Relaxed structures: F-43m GaAs(110) on R-3m B(11-20)

3 cells of GaAs(110) on 2 of B(11-20), with [1-1-2] along [2-201]; the film is strained by +4.4% and +0.1% in the plane and −1.2% along its normal. The learned potential PET-MAD placed the film on the substrate, for up to three pairs of terminations. DFT then relaxed up to 6 Å on each side of the interface, with the rest of the substrate held and the rest of the film rigid, and the same atoms of each slab alone.

The interface (36 As, 168 B and 36 Ga atoms), relaxed in r2SCAN+rVV10:
240
Lattice="0.2787 7.0191 0 -10.0747 0 0 0 0 53.76" pbc="T T F"
B -9.24 3.04 6.692
B -4.202 3.04 6.692
B -5.589 3.967 6.686
B -0.551 3.967 6.686
B -5.591 2.414 7.211
B -0.554 2.414 7.211
B -9.243 4.593 7.214
B -4.206 4.593 7.214
B -9.158 1.841 8.042
B -4.12 1.841 8.042
B -8.22 3.441 8.007
B -3.183 3.441 8.007
B -6.607 3.571 8.005
B -1.57 3.571 8.005
B -5.671 5.17 8.038
B -0.634 5.17 8.038
B -8.306 0.564 8.884
B -3.269 0.564 8.884
B -5.717 2.305 8.885
B -0.68 2.305 8.885
B -9.111 4.705 8.889
B -4.074 4.705 8.889
B -6.525 6.45 8.886
B -1.488 6.45 8.886
B -9.2 2.989 9.436
B -4.162 2.989 9.436
B -5.628 4.022 9.43
B -0.591 4.022 9.43
B -6.717 1.127 9.501
B -1.68 1.127 9.501
B -8.111 5.889 9.499
B -3.073 5.889 9.499
B -9.234 0.085 10.387
B -4.197 0.085 10.387
B -8.213 1.534 10.387
B -3.176 1.534 10.387
B -6.617 5.478 10.389
B -1.58 5.478 10.389
B -5.596 6.931 10.39
B -0.558 6.931 10.39
B -6.703 1.17 11.259
B -1.665 1.17 11.259
B -8.13 5.848 11.255
B -3.092 5.848 11.255
B -9.216 2.991 11.383
B -4.178 2.991 11.383
B -5.617 4.028 11.383
B -0.58 4.028 11.383
B -8.275 0.519 11.822
B -3.238 0.519 11.822
B -6.558 6.5 11.822
B -1.52 6.5 11.822
B -5.74 2.331 11.956
B -0.703 2.331 11.956
B -9.093 4.688 11.956
B -4.056 4.688 11.956
B -9.252 1.96 12.827
B -4.215 1.96 12.827
B -8.246 3.439 12.827
B -3.209 3.439 12.827
B -6.587 3.58 12.827
B -1.55 3.58 12.827
B -5.581 5.06 12.827
B -0.544 5.06 12.827
B -5.74 2.331 13.698
B -0.703 2.331 13.698
B -9.093 4.688 13.698
B -4.056 4.688 13.698
B -8.275 0.519 13.832
B -3.238 0.519 13.832
B -6.558 6.5 13.832
B -1.52 6.5 13.832
B -9.216 2.991 14.27
B -4.178 2.991 14.27
B -5.617 4.028 14.27
B -0.58 4.028 14.27
B -6.713 1.179 14.404
B -1.676 1.179 14.404
B -8.12 5.84 14.404
B -3.082 5.84 14.404
B -9.245 0.07 15.275
B -4.208 0.07 15.275
B -8.239 1.55 15.275
B -3.202 1.55 15.275
B -6.594 5.469 15.275
B -1.557 5.469 15.275
B -5.588 6.949 15.275
B -0.551 6.949 15.275
B -6.713 1.179 16.146
B -1.676 1.179 16.146
B -8.12 5.84 16.146
B -3.082 5.84 16.146
B -9.216 2.991 16.279
B -4.178 2.991 16.279
B -5.617 4.028 16.279
B -0.58 4.028 16.279
B -8.275 0.519 16.718
B -3.238 0.519 16.718
B -6.558 6.5 16.718
B -1.52 6.5 16.718
B -5.74 2.331 16.852
B -0.703 2.331 16.852
B -9.093 4.688 16.852
B -4.056 4.688 16.852
B -9.252 1.96 17.723
B -4.215 1.96 17.723
B -8.246 3.439 17.723
B -3.209 3.439 17.723
B -6.587 3.58 17.723
B -1.55 3.58 17.723
B -5.581 5.06 17.723
B -0.544 5.06 17.723
B -5.74 2.331 18.594
B -0.703 2.331 18.594
B -9.093 4.688 18.594
B -4.056 4.688 18.594
B -8.275 0.519 18.727
B -3.238 0.519 18.727
B -6.558 6.5 18.727
B -1.52 6.5 18.727
B -9.216 2.99 19.163
B -4.174 2.996 19.173
B -5.619 4.031 19.163
B -0.587 4.025 19.167
B -6.708 1.172 19.292
B -1.667 1.176 19.316
B -8.125 5.848 19.293
B -3.094 5.842 19.323
B -9.245 0.076 20.166
B -4.202 0.082 20.182
B -8.229 1.533 20.15
B -3.18 1.542 20.173
B -6.604 5.49 20.159
B -1.577 5.482 20.187
B -5.589 6.947 20.168
B -0.558 6.945 20.184
B -6.722 1.148 21.038
B -8.111 5.878 21.039
B -1.678 1.156 21.088
B -9.245 2.999 21.091
B -5.598 4.045 21.122
B -3.081 5.887 21.101
B -4.179 3.018 21.168
B -0.59 4.017 21.163
B -8.302 0.573 21.651
B -3.276 0.581 21.682
B -5.736 2.317 21.684
B -9.105 4.705 21.678
B -6.544 6.467 21.657
B -1.483 6.46 21.688
B -0.692 2.313 21.784
B -4.064 4.734 21.82
B -9.165 1.871 22.49
B -4.193 1.869 22.529
B -8.235 3.456 22.456
B -6.584 3.579 22.46
B -0.552 5.143 22.531
B -5.683 5.167 22.565
B -3.219 3.462 22.68
B -1.519 3.564 22.689
B -5.747 2.353 23.398
B -9.067 4.69 23.386
B -0.509 2.324 23.544
B -4.194 4.69 23.584
B -8.995 2.99 23.938
B -4.239 2.934 23.995
B -5.755 3.962 23.981
B -0.483 4.091 24.015
Ga -7.485 5.309 24.677
Ga -0.944 0.769 24.98
As -7.218 2.433 24.968
As -3.316 6.116 24.976
Ga -3.336 1.908 25.459
As -1.064 5.316 25.534
As -6.76 5.987 27.056
Ga -7.661 1.356 27.248
As -0.081 1.474 27.233
Ga -4.295 5.65 27.178
As -3.4 3.346 27.492
Ga -1 3.76 27.509
As -3.292 6.966 29.128
Ga -1.048 0.191 29.157
As -6.803 2.468 29.239
Ga -7.557 4.829 29.152
As 0.054 4.898 29.33
Ga -4.351 2.258 29.375
Ga -7.723 1.266 31.189
As -0.148 1.265 31.189
As -3.413 3.605 31.189
Ga -0.914 3.606 31.189
As -6.678 5.945 31.189
Ga -4.179 5.946 31.189
As -3.552 0.095 33.162
Ga -1.053 0.096 33.163
As -6.818 2.435 33.162
Ga -4.319 2.436 33.163
Ga -7.584 4.776 33.163
As -0.008 4.775 33.162
Ga -7.723 1.266 35.136
As -0.148 1.265 35.136
As -3.413 3.605 35.136
Ga -0.914 3.606 35.136
As -6.678 5.945 35.136
Ga -4.179 5.946 35.136
As -3.552 0.095 37.109
Ga -1.053 0.096 37.109
As -6.818 2.435 37.109
Ga -4.319 2.436 37.109
Ga -7.584 4.776 37.109
As -0.008 4.775 37.109
Ga -7.723 1.266 39.083
As -0.148 1.265 39.083
As -3.413 3.605 39.083
Ga -0.914 3.606 39.083
As -6.678 5.945 39.083
Ga -4.179 5.946 39.083
As -3.552 0.095 41.056
Ga -1.053 0.096 41.056
As -6.818 2.435 41.056
Ga -4.319 2.436 41.056
Ga -7.584 4.776 41.056
As -0.008 4.775 41.056
As -0.16 1.246 43.04
Ga -7.729 1.257 43.016
As -3.425 3.585 43.04
Ga -0.919 3.596 43.016
As -6.69 5.925 43.04
Ga -4.185 5.936 43.016
As -3.541 0.102 44.995
As -6.806 2.441 44.995
As 0.003 4.781 44.995
Ga -1.041 0.1 45.076
Ga -4.306 2.44 45.076
Ga -7.572 4.779 45.076
Ga -7.966 0.94 46.514
Ga -1.157 3.279 46.514
Ga -4.422 5.619 46.514
As -0.231 1.135 47.174
As -3.497 3.474 47.174
As -6.762 5.814 47.174

The strained slab of F-43m GaAs(110) alone (36 As and 36 Ga atoms), relaxed in r2SCAN+rVV10:
72
Lattice="0.2787 7.0191 0 -10.0747 0 0 0 0 35.84" pbc="T T F"
As -6.91 2.334 6.885
As -0.101 4.674 6.885
As -3.366 7.014 6.884
Ga -4.574 2.131 7.55
Ga -7.84 4.471 7.55
Ga -1.031 6.811 7.55
Ga -7.728 1.3 8.976
Ga -0.919 3.64 8.976
Ga -4.184 5.98 8.976
As -0.147 1.302 9.053
As -3.412 3.642 9.053
As -6.678 5.981 9.053
As -3.579 0.097 11.002
Ga -1.075 0.109 11.029
As -6.844 2.436 11.002
Ga -4.34 2.449 11.029
Ga -7.606 4.789 11.029
As -0.035 4.776 11.002
Ga -7.741 1.285 12.987
As -0.166 1.284 12.987
As -3.431 3.624 12.987
Ga -0.932 3.625 12.987
As -6.696 5.964 12.987
Ga -4.197 5.965 12.987
As -3.57 0.115 14.96
Ga -1.071 0.116 14.96
As -6.835 2.454 14.96
Ga -4.337 2.455 14.96
Ga -7.602 4.795 14.96
As -0.026 4.794 14.96
Ga -7.741 1.285 16.933
As -0.166 1.284 16.933
As -3.431 3.624 16.933
Ga -0.932 3.625 16.933
As -6.696 5.964 16.933
Ga -4.197 5.965 16.933
As -3.57 0.115 18.907
Ga -1.071 0.116 18.907
As -6.835 2.454 18.907
Ga -4.337 2.455 18.907
Ga -7.602 4.795 18.907
As -0.026 4.794 18.907
Ga -7.741 1.285 20.88
As -0.166 1.284 20.88
As -3.431 3.624 20.88
Ga -0.932 3.625 20.88
As -6.696 5.964 20.88
Ga -4.197 5.965 20.88
As -3.57 0.115 22.854
Ga -1.071 0.116 22.854
As -6.835 2.454 22.854
Ga -4.337 2.455 22.854
Ga -7.602 4.795 22.854
As -0.026 4.794 22.854
Ga -7.747 1.276 24.813
As -0.177 1.265 24.837
As -3.443 3.604 24.837
Ga -0.937 3.615 24.813
As -6.708 5.944 24.837
Ga -4.203 5.955 24.813
As -3.559 0.121 26.793
As -6.824 2.461 26.793
As -0.015 4.8 26.793
Ga -1.059 0.119 26.874
Ga -4.324 2.459 26.874
Ga -7.59 4.798 26.874
Ga -7.984 0.959 28.312
Ga -1.175 3.299 28.312
Ga -4.44 5.638 28.312
As -0.249 1.154 28.972
As -3.514 3.493 28.972
As -6.78 5.833 28.972
